Relaxed point defects in MgB7 (Imma)

Each is one defect in a periodic cell, named by the atoms that it adds and removes. Nearby atoms may have rearranged, and its site needn't be the most stable one. Unless it was free, the lattice is the bulk crystal's, which may come from another functional.

Be in place of one B atom (B111BeMg16, charge +1), relaxed in r2SCAN:
128
Lattice="-5.9572 0 -8.1004 -5.9572 0 8.1004 0 10.4365 0" pbc="T T T"
B -5.956 6.953 -7.878
B -5.956 8.71 -7.87
B -5.956 0.929 -6.83
B -6.897 5.862 -6.783
B -5.014 5.862 -6.782
B -6.888 9.826 -6.783
B -5.024 9.826 -6.783
B -5.956 4.333 -6.747
Mg -7.415 2.562 -6.018
Mg -4.496 2.563 -6.017
Mg -5.96 7.835 -5.162
Be -5.956 0.98 -5.021
B -5.956 4.089 -5.04
B -7.509 4.402 -4.396
B -4.403 4.402 -4.396
B -7.599 0.857 -4.35
B -4.313 0.857 -4.35
B -8.996 1.741 -3.824
B -2.915 1.741 -3.824
B -8.957 3.482 -3.838
B -2.955 3.482 -3.838
B -7.465 6.032 -3.683
B -4.446 6.032 -3.683
B -7.48 9.648 -3.679
B -4.431 9.649 -3.679
B -5.956 6.688 -3.121
B -5.956 8.995 -3.12
Mg -5.964 2.43 -2.99
B -9.899 0.649 -2.727
B -2.012 0.649 -2.727
B -8.062 0.662 -2.693
B -3.85 0.662 -2.693
B -9.865 4.566 -2.728
B -8.014 4.556 -2.712
B -3.898 4.556 -2.713
B -2.046 4.566 -2.728
B -8.938 6.086 -2.621
B -2.973 6.086 -2.621
B -8.953 9.564 -2.618
B -2.959 9.564 -2.618
Mg -10.425 7.824 -2.011
Mg -7.437 7.835 -2.024
Mg -4.474 7.835 -2.024
Mg -1.486 7.824 -2.01
B -5.956 6.078 -1.423
B -5.956 9.587 -1.429
B -6.896 0.669 -1.31
B -5.015 0.669 -1.311
B -6.885 4.55 -1.32
B -5.026 4.551 -1.32
Mg -8.919 2.619 -1.094
Mg -3.012 2.62 -1.093
B -8.933 6.698 -0.935
B -2.979 6.698 -0.935
B -8.933 8.954 -0.933
B -2.978 8.954 -0.933
B -10.439 6.031 -0.368
B -7.426 6.031 -0.362
B -4.486 6.032 -0.362
B -1.472 6.03 -0.368
B -10.438 9.62 -0.367
B -7.428 9.628 -0.362
B -4.484 9.628 -0.362
B -1.473 9.62 -0.367
B -5.956 1.739 -0.198
B -5.956 3.481 -0.2
B -5.956 6.956 0.2
B -5.956 8.703 0.198
B -10.425 0.83 0.313
B -1.487 0.83 0.313
B -10.432 4.387 0.347
B -1.479 4.387 0.347
B -7.426 0.821 0.368
B -4.486 0.821 0.369
B -7.429 4.4 0.366
B -4.483 4.4 0.367
B -8.933 1.5 0.935
B -2.978 1.5 0.934
B -8.943 3.715 0.946
B -2.968 3.715 0.946
Mg -8.848 7.836 1.094
Mg -3.07 7.836 1.094
B -6.883 5.884 1.321
B -5.028 5.884 1.321
B -6.882 9.772 1.319
B -5.03 9.772 1.319
B -5.956 0.863 1.429
B -5.956 4.357 1.425
Mg -7.431 2.612 2.022
Mg -4.48 2.612 2.023
B -8.896 0.872 2.625
B -3.015 0.872 2.625
B -8.924 4.348 2.615
B -2.987 4.348 2.616
B -9.853 5.87 2.721
B -8 5.883 2.728
B -3.911 5.883 2.728
B -2.058 5.87 2.721
B -9.857 9.817 2.73
B -7.992 9.769 2.728
B -3.919 9.769 2.728
B -2.055 9.817 2.73
Mg -5.959 7.832 2.944
B -5.956 1.465 3.112
B -5.956 3.749 3.122
B -7.44 0.806 3.684
B -4.472 0.806 3.684
B -7.459 4.411 3.687
B -4.453 4.411 3.687
B -8.941 6.956 3.836
B -2.97 6.956 3.836
B -8.942 8.704 3.836
B -2.97 8.704 3.836
B -7.464 6.042 4.412
B -4.448 6.042 4.412
B -7.458 9.603 4.409
B -4.454 9.604 4.409
B -5.956 6.709 4.985
B -5.956 8.929 4.987
Mg -5.966 2.582 5.148
B -6.88 0.647 6.749
B -5.031 0.647 6.748
B -5.956 6.086 6.681
B -5.956 9.557 6.68
B -6.888 4.56 6.769
B -5.023 4.561 6.769
B -5.956 1.74 7.823
B -5.956 3.478 7.856

Be in place of one B atom (B111BeMg16, charge +3, atomic moments summing to 1.4 μB), loosely relaxed in r2SCAN:
128
Lattice="-5.9572 0 -8.1004 -5.9572 0 8.1004 0 10.4365 0" pbc="T T T"
B -5.955 6.943 -7.876
B -5.956 8.698 -7.866
B -5.956 0.865 -6.855
B -5.955 4.32 -6.752
B -6.9 5.851 -6.784
B -5.011 5.851 -6.784
B -6.903 9.8 -6.775
B -5.009 9.8 -6.775
Mg -7.415 2.563 -5.999
Mg -4.495 2.563 -5.997
Mg -5.96 7.675 -5.189
Be -5.956 0.47 -4.972
B -5.955 4.092 -5.039
B -7.653 0.82 -4.355
B -4.257 0.82 -4.355
B -7.51 4.403 -4.394
B -4.401 4.404 -4.394
B -8.995 1.762 -3.825
B -2.917 1.762 -3.826
B -8.956 3.493 -3.843
B -2.956 3.493 -3.843
B -7.465 6.035 -3.683
B -4.446 6.036 -3.683
B -7.474 9.648 -3.69
B -4.436 9.648 -3.69
B -5.956 6.691 -3.117
B -5.955 8.984 -3.14
Mg -5.971 2.627 -2.872
B -9.894 0.67 -2.72
B -8.052 0.684 -2.687
B -3.859 0.684 -2.688
B -2.017 0.671 -2.72
B -9.865 4.569 -2.73
B -8.013 4.562 -2.714
B -3.898 4.562 -2.714
B -2.046 4.57 -2.73
B -8.938 6.091 -2.621
B -2.973 6.092 -2.62
B -8.955 9.576 -2.615
B -2.955 9.577 -2.615
Mg -10.428 7.819 -2.007
Mg -7.437 7.835 -2.015
Mg -4.474 7.835 -2.016
Mg -1.483 7.819 -2.006
B -5.956 6.087 -1.42
B -5.955 9.597 -1.439
B -6.89 0.68 -1.317
B -5.02 0.68 -1.317
B -6.886 4.56 -1.316
B -5.025 4.56 -1.316
Mg -8.937 2.671 -1.094
Mg -3.005 2.671 -1.093
B -8.932 6.696 -0.938
B -2.978 6.696 -0.937
B -8.932 8.963 -0.934
B -2.979 8.962 -0.935
B -10.439 6.027 -0.368
B -7.427 6.035 -0.362
B -4.485 6.035 -0.362
B -1.471 6.027 -0.368
B -10.437 9.623 -0.369
B -7.427 9.635 -0.367
B -4.483 9.635 -0.367
B -1.475 9.623 -0.369
B -5.955 1.749 -0.202
B -5.956 3.49 -0.199
B -5.956 6.962 0.198
B -5.955 8.709 0.192
B -10.416 0.836 0.329
B -1.496 0.837 0.329
B -10.43 4.385 0.348
B -1.48 4.384 0.348
B -7.427 0.83 0.361
B -4.483 0.83 0.362
B -7.431 4.404 0.367
B -4.48 4.404 0.367
B -8.933 1.521 0.932
B -2.978 1.522 0.933
B -2.964 3.709 0.95
B -8.946 3.709 0.951
Mg -8.789 7.795 1.082
Mg -3.131 7.796 1.082
B -6.884 5.888 1.32
B -5.027 5.888 1.321
B -6.878 9.781 1.311
B -5.033 9.781 1.312
B -5.955 0.873 1.424
B -5.956 4.364 1.426
Mg -7.421 2.627 2.011
Mg -4.489 2.627 2.013
B -8.889 0.885 2.608
B -3.022 0.884 2.608
B -8.926 4.351 2.614
B -2.985 4.35 2.613
B -9.855 5.872 2.72
B -8.001 5.887 2.727
B -3.91 5.887 2.727
B -2.056 5.871 2.719
B -9.832 9.803 2.713
B -7.982 9.775 2.72
B -3.928 9.774 2.721
B -2.079 9.803 2.713
Mg -5.96 7.81 2.945
B -5.955 1.482 3.108
B -5.956 3.761 3.118
B -7.436 0.822 3.686
B -4.476 0.822 3.687
B -7.459 4.417 3.685
B -4.453 4.416 3.685
B -8.942 6.96 3.836
B -2.969 6.959 3.835
B -8.937 8.703 3.832
B -2.974 8.703 3.832
B -7.464 6.047 4.411
B -4.447 6.046 4.411
B -7.468 9.625 4.403
B -4.443 9.625 4.403
B -5.955 6.712 4.989
B -5.956 8.947 4.993
Mg -5.969 2.635 5.138
B -5.955 6.082 6.68
B -5.956 9.565 6.698
B -6.881 0.66 6.758
B -5.031 0.66 6.758
B -6.891 4.558 6.769
B -5.02 4.558 6.769
B -5.956 1.753 7.839
B -5.955 3.479 7.86

Be in place of one B atom (B111BeMg16, charge +2, atomic moments summing to 0.7 μB), loosely relaxed in r2SCAN:
128
Lattice="-5.9572 0 -8.1004 -5.9572 0 8.1004 0 10.4365 0" pbc="T T T"
B -5.956 6.944 -7.872
B -5.956 8.7 -7.862
B -5.955 0.867 -6.85
B -5.956 4.322 -6.751
B -6.899 5.854 -6.78
B -5.012 5.854 -6.78
B -6.903 9.799 -6.771
B -5.008 9.799 -6.772
Mg -7.43 2.565 -5.997
Mg -4.481 2.565 -5.997
Mg -5.96 7.78 -5.166
Be -5.956 0.84 -4.956
B -5.956 4.086 -5.035
B -7.63 0.848 -4.377
B -4.28 0.846 -4.379
B -7.511 4.404 -4.396
B -4.401 4.404 -4.396
B -9.001 1.747 -3.827
B -2.911 1.747 -3.827
B -8.959 3.485 -3.843
B -2.953 3.485 -3.843
B -7.466 6.033 -3.682
B -4.445 6.033 -3.682
B -7.479 9.648 -3.69
B -4.433 9.648 -3.69
B -5.956 6.686 -3.121
B -5.956 8.997 -3.133
Mg -5.966 2.534 -2.934
B -9.899 0.661 -2.724
B -8.054 0.676 -2.701
B -3.859 0.676 -2.702
B -2.013 0.661 -2.724
B -9.867 4.566 -2.73
B -8.014 4.556 -2.714
B -3.897 4.556 -2.714
B -2.045 4.566 -2.73
B -8.938 6.087 -2.62
B -2.973 6.087 -2.62
B -8.951 9.575 -2.622
B -2.961 9.575 -2.623
Mg -10.424 7.823 -2.016
Mg -7.436 7.837 -2.023
Mg -4.475 7.838 -2.023
Mg -1.488 7.822 -2.015
B -5.956 6.082 -1.423
B -5.956 9.594 -1.437
B -6.895 0.678 -1.318
B -5.017 0.678 -1.318
B -6.886 4.555 -1.319
B -5.025 4.555 -1.319
Mg -8.903 2.645 -1.102
Mg -3.022 2.645 -1.101
B -8.933 6.698 -0.935
B -2.979 6.698 -0.935
B -8.931 8.961 -0.935
B -2.98 8.962 -0.935
B -10.439 6.028 -0.367
B -7.426 6.035 -0.363
B -4.486 6.035 -0.363
B -1.472 6.028 -0.367
B -10.439 9.616 -0.365
B -7.427 9.633 -0.368
B -4.485 9.634 -0.368
B -1.473 9.616 -0.365
B -5.956 1.744 -0.202
B -5.956 3.486 -0.201
B -5.956 6.959 0.198
B -5.956 8.707 0.191
B -10.417 0.83 0.331
B -1.494 0.831 0.331
B -10.431 4.382 0.349
B -1.481 4.382 0.349
B -7.425 0.825 0.364
B -4.486 0.825 0.363
B -7.43 4.403 0.367
B -4.482 4.403 0.367
B -8.93 1.509 0.931
B -2.981 1.509 0.932
B -8.943 3.707 0.945
B -2.969 3.708 0.946
Mg -8.821 7.818 1.093
Mg -3.097 7.818 1.093
B -6.884 5.886 1.32
B -5.028 5.887 1.32
B -6.879 9.774 1.313
B -5.032 9.774 1.313
B -5.956 0.866 1.424
B -5.956 4.361 1.424
Mg -7.425 2.617 2.018
Mg -4.486 2.617 2.019
B -8.882 0.866 2.616
B -3.03 0.866 2.616
B -8.924 4.35 2.615
B -2.988 4.35 2.615
B -9.853 5.871 2.722
B -7.999 5.885 2.728
B -3.912 5.885 2.728
B -2.058 5.871 2.722
B -9.833 9.802 2.722
B -7.978 9.765 2.726
B -3.933 9.766 2.727
B -2.078 9.803 2.723
Mg -5.958 7.828 2.944
B -5.956 1.469 3.111
B -5.956 3.755 3.119
B -7.433 0.812 3.682
B -4.478 0.812 3.682
B -7.458 4.414 3.685
B -4.454 4.414 3.685
B -8.94 6.957 3.838
B -2.971 6.957 3.838
B -8.933 8.702 3.835
B -2.979 8.703 3.835
B -7.464 6.044 4.412
B -4.447 6.044 4.412
B -7.458 9.611 4.412
B -4.454 9.611 4.412
B -5.956 6.708 4.988
B -5.956 8.944 4.997
Mg -5.962 2.607 5.14
B -5.956 6.081 6.684
B -5.956 9.56 6.702
B -6.883 0.654 6.759
B -5.029 0.654 6.758
B -6.891 4.557 6.77
B -5.021 4.557 6.77
B -5.956 1.746 7.84
B -5.956 3.476 7.861

Be in place of one B atom (B223BeMg32, charge -1), relaxed in r2SCAN:
256
Lattice="0 -10.4365 8.1004 0 10.4365 8.1004 -11.9145 0 8.1004" pbc="T T T"
B -0.925 -0.665 1.322
B -2.049 -0.665 2.729
B -4.45 0.81 3.684
B -1.503 0.813 3.694
B -2.977 -1.739 3.849
B -2.98 1.731 4.248
B -4.451 -0.822 4.405
B -1.51 -0.812 4.416
B 0.001 -1.448 4.997
B -3.913 0.657 5.365
B -2.072 0.664 5.384
B -2.053 4.548 5.378
B -2.977 -4.358 5.476
B -2.984 -0.869 5.473
Mg -4.47 -2.617 6.072
Mg -1.483 -2.606 6.082
B 0 -4.358 6.673
B -5.956 -0.869 6.667
B -0.032 -0.877 6.709
B 0.001 6.078 6.674
B -0.929 -5.886 6.777
B -6.877 0.659 6.771
B -5.026 0.657 6.771
B -0.961 0.667 6.801
B -0.927 4.552 6.783
Mg -2.871 2.554 7.02
B -2.98 -3.744 7.163
B -2.989 -1.485 7.161
B -4.487 -4.407 7.738
B -1.473 -4.41 7.739
B -10.444 -0.818 7.736
B -7.423 -0.82 7.732
B -4.488 -0.824 7.732
B -1.486 -0.825 7.748
B -4.489 6.032 7.736
B -1.471 6.037 7.739
B 0.001 -8.704 7.896
B 0 -6.958 7.898
B -5.951 1.732 7.891
B -0.028 1.74 7.946
B -5.956 3.482 7.897
B -0.015 3.489 7.93
B -5.957 -3.488 8.297
B -0.008 -3.494 8.308
B -0.012 -1.752 8.317
B -5.955 -1.741 8.293
B 0.001 6.957 8.3
B 0.001 8.701 8.297
B -7.42 0.812 8.447
B -4.489 -6.037 8.461
B -1.471 -6.04 8.462
B -10.443 0.813 8.455
B -4.486 0.81 8.456
B -1.489 0.808 8.481
B -4.487 4.402 8.459
B -1.474 4.418 8.47
B -2.978 -8.962 9.035
B -2.98 -6.7 9.037
B -8.927 1.475 9.01
B -8.934 3.742 9.029
B -2.98 3.749 9.036
B -2.989 1.463 9.054
Mg -8.935 -2.62 9.194
Mg -2.937 -2.59 9.191
Mg -2.974 7.822 9.198
B -6.886 -4.558 9.42
B -5.03 -4.556 9.422
B -0.928 -4.565 9.424
B -10.986 -0.667 9.417
B -6.875 -0.673 9.409
B -5.027 -0.669 9.418
B -0.942 -0.679 9.44
B -6.886 5.886 9.418
B -5.032 5.883 9.42
B -0.928 5.896 9.427
B -5.96 -6.083 9.525
B 0.001 -6.088 9.526
B -11.913 0.862 9.521
B -5.95 0.86 9.512
B -5.958 4.357 9.523
B -0.003 4.37 9.536
B -0.007 0.85 9.553
Mg -4.47 -7.829 10.125
Mg -1.492 -7.83 10.131
Mg -10.415 2.608 10.118
Mg -7.443 2.61 10.118
Mg -4.465 2.613 10.122
Mg -1.476 2.605 10.099
B -2.976 -9.576 10.724
B -2.98 -6.084 10.726
B -8.915 0.849 10.678
B -2.981 0.862 10.736
B -8.932 4.364 10.715
B -2.977 4.354 10.725
B -9.864 -4.553 10.83
B -8.012 -4.555 10.827
B -3.907 -4.555 10.827
B -2.051 -4.56 10.828
B -9.854 -0.67 10.814
B -7.996 -0.68 10.807
B -3.907 -0.667 10.833
B -2.058 -0.667 10.841
B -8.008 5.892 10.821
B -3.906 5.881 10.828
B -2.052 5.884 10.831
B -3.905 9.768 10.824
Mg -5.958 -2.609 11.05
Mg -5.977 7.824 11.049
Mg -11.906 -2.593 11.073
Mg -0.001 -2.591 11.053
B -5.958 -8.964 11.213
B -5.959 -6.695 11.216
B -11.904 1.476 11.201
B -5.944 1.472 11.195
B -0.006 1.475 11.235
B -11.912 3.731 11.218
B -5.956 3.743 11.211
B -0.003 3.74 11.218
B -10.375 0.82 11.745
B -7.437 0.8 11.749
B -10.407 -6.036 11.789
B -7.467 -6.035 11.787
B -4.449 -6.035 11.79
B -1.506 -6.041 11.793
B -4.449 0.813 11.791
B -1.514 0.815 11.801
B -10.403 4.398 11.784
B -7.462 4.411 11.779
B -4.448 4.401 11.788
B -1.509 4.401 11.789
B -8.933 -1.733 11.945
B -8.938 -3.482 11.952
B -2.978 -3.487 11.951
B -2.98 -1.738 11.957
B -8.938 6.952 11.951
B -2.979 6.952 11.952
B -8.884 1.738 12.272
B -8.919 3.483 12.322
B -8.935 -6.954 12.352
B -2.98 -6.957 12.353
B -2.983 1.734 12.357
B -2.981 3.481 12.351
B -10.407 -4.403 12.515
B -7.467 -4.403 12.511
B -4.45 -4.405 12.512
B -1.508 -4.411 12.514
B -10.396 -0.785 12.513
B -7.454 -0.82 12.493
B -4.451 -0.819 12.516
B -1.512 -0.816 12.52
B -10.407 6.024 12.512
B -7.466 6.032 12.509
B -4.449 6.031 12.512
B -1.508 6.032 12.513
B -11.912 -3.748 13.087
B -5.959 -3.74 13.084
B 0 -3.747 13.082
B -5.956 -1.485 13.085
B -0.001 -1.478 13.09
B -5.957 6.693 13.083
B -5.957 8.951 13.082
Mg -5.932 -7.834 13.248
Mg -11.83 2.541 13.248
Mg -6.032 2.598 13.24
Mg -0.005 2.614 13.249
B -9.774 0.743 13.391
B -7.974 0.67 13.427
B -8.004 -9.776 13.477
B -9.863 -5.883 13.472
B -8.008 -5.882 13.471
B -3.908 -5.886 13.476
B -3.912 0.661 13.477
B -2.059 0.662 13.48
B -9.859 4.54 13.47
B -8.005 4.545 13.469
B -3.907 4.551 13.473
B -2.053 4.551 13.472
B -8.939 -4.354 13.577
B -2.979 -4.36 13.577
B -2.983 -0.865 13.583
B -8.932 -0.836 13.565
B -8.936 6.069 13.575
B -8.934 9.572 13.584
Mg -10.436 -2.585 14.192
Mg -7.456 -2.604 14.171
Mg -4.469 -2.613 14.177
Mg -1.491 -2.613 14.174
Mg -10.423 7.821 14.172
Mg -7.447 7.821 14.174
B -5.959 -4.356 14.772
B -5.959 -0.862 14.773
B -0.002 -0.865 14.774
Be -10.961 0.707 14.821
B -5.957 6.075 14.773
B -10.989 -5.884 14.877
B -6.884 -5.883 14.876
B -5.03 -5.884 14.875
B -6.878 0.669 14.867
B -5.03 0.664 14.88
B -0.93 0.662 14.878
B -6.885 4.548 14.873
B -5.031 4.55 14.877
B -10.992 4.55 14.883
Mg -8.928 -7.821 15.094
Mg -9.124 2.507 15.127
Mg -2.999 2.608 15.101
B -8.937 -3.744 15.259
B -2.98 -3.741 15.265
B -2.98 -1.482 15.269
B -8.939 -1.448 15.257
B -8.936 6.689 15.262
B -8.935 8.955 15.267
B -10.446 -4.405 15.837
B -7.431 -4.401 15.836
B -7.429 -0.811 15.833
B -4.489 -0.818 15.839
B -1.471 -0.817 15.84
B -10.445 6.03 15.838
B -7.429 6.026 15.836
B -10.463 -0.823 15.868
B -5.958 1.734 16.001
B -5.96 3.48 16
B -5.96 -3.482 16.397
B -5.96 -1.736 16.398
B -10.444 -6.036 16.56
B -7.427 -6.031 16.559
B -10.468 0.804 16.608
B -7.434 0.817 16.558
B -4.488 0.812 16.563
B -1.47 0.814 16.562
B -10.447 4.405 16.567
B -7.433 4.396 16.558
B -8.94 3.737 17.136
B -8.938 1.459 17.166
Mg -9.007 -2.558 17.268
B -10.989 -4.56 17.522
B -10.99 -0.677 17.545
B -6.889 -0.664 17.52
B -5.032 -0.668 17.521
B -10.987 5.89 17.526
B -5.96 0.86 17.624
Mg -10.437 2.601 18.214
Mg -7.448 2.609 18.224
B -8.934 0.863 18.84
B -8.941 4.353 18.823
B -9.864 -4.552 18.925
B -9.864 -0.668 18.946
B -8.011 -0.665 18.933
B -10.408 0.815 19.901
B -7.465 0.813 19.896
B -8.936 -1.737 20.061
B -8.934 1.734 20.459
B -10.404 -0.816 20.623
B -7.464 -0.819 20.615
B -9.861 0.663 21.58
B -10.989 0.662 22.977
